Relaxed structures: Fm-3m MgS(100) on R-3c Al2O3(11-23)

3 cells of MgS(100) on 1 of Al2O3(11-23), with [001] along [01-1-1]; the film is strained by +3.2% and −2.4% in the plane and +0.0% along its normal. The learned potential PET-MAD placed the film on the substrate, for up to three pairs of terminations. DFT then relaxed up to 6 Å on each side of the interface, with the rest of the substrate held and the rest of the film rigid, and the same atoms of each slab alone.

The strained slab of Fm-3m MgS(100) alone (21 Mg and 21 S atoms), relaxed in r2SCAN+rVV10:
42
Lattice="5.1145 0 0 2.2049 7.9246 0 0 0 28.8" pbc="T T F"
S 1.403 0.135 6.554
S 3.843 2.777 6.554
S 6.283 5.418 6.554
Mg 3.96 0.137 6.741
Mg 1.285 2.778 6.741
Mg 3.725 5.42 6.741
Mg 1.403 0.137 9.175
S 3.961 0.137 9.239
S 1.286 2.778 9.239
Mg 3.843 2.779 9.175
S 3.726 5.42 9.239
Mg 6.283 5.42 9.175
S 1.404 0.14 11.81
Mg 3.961 0.14 11.81
Mg 1.286 2.782 11.81
S 3.844 2.782 11.81
Mg 3.726 5.423 11.81
S 6.283 5.423 11.81
Mg 1.404 0.14 14.4
S 3.961 0.14 14.4
S 1.286 2.782 14.4
Mg 3.844 2.782 14.4
S 3.726 5.423 14.4
Mg 6.283 5.423 14.4
S 1.404 0.14 16.989
Mg 3.961 0.14 16.989
Mg 1.286 2.782 16.989
S 3.844 2.782 16.989
Mg 3.726 5.423 16.989
S 6.283 5.423 16.989
S 3.961 0.137 19.548
S 1.286 2.778 19.548
S 3.726 5.42 19.548
Mg 1.404 0.14 19.626
Mg 3.843 2.781 19.626
Mg 6.283 5.423 19.626
Mg 3.959 0.14 22.05
Mg 1.284 2.782 22.05
Mg 3.724 5.423 22.05
S 1.403 0.137 22.232
S 3.843 2.779 22.232
S 6.283 5.42 22.232
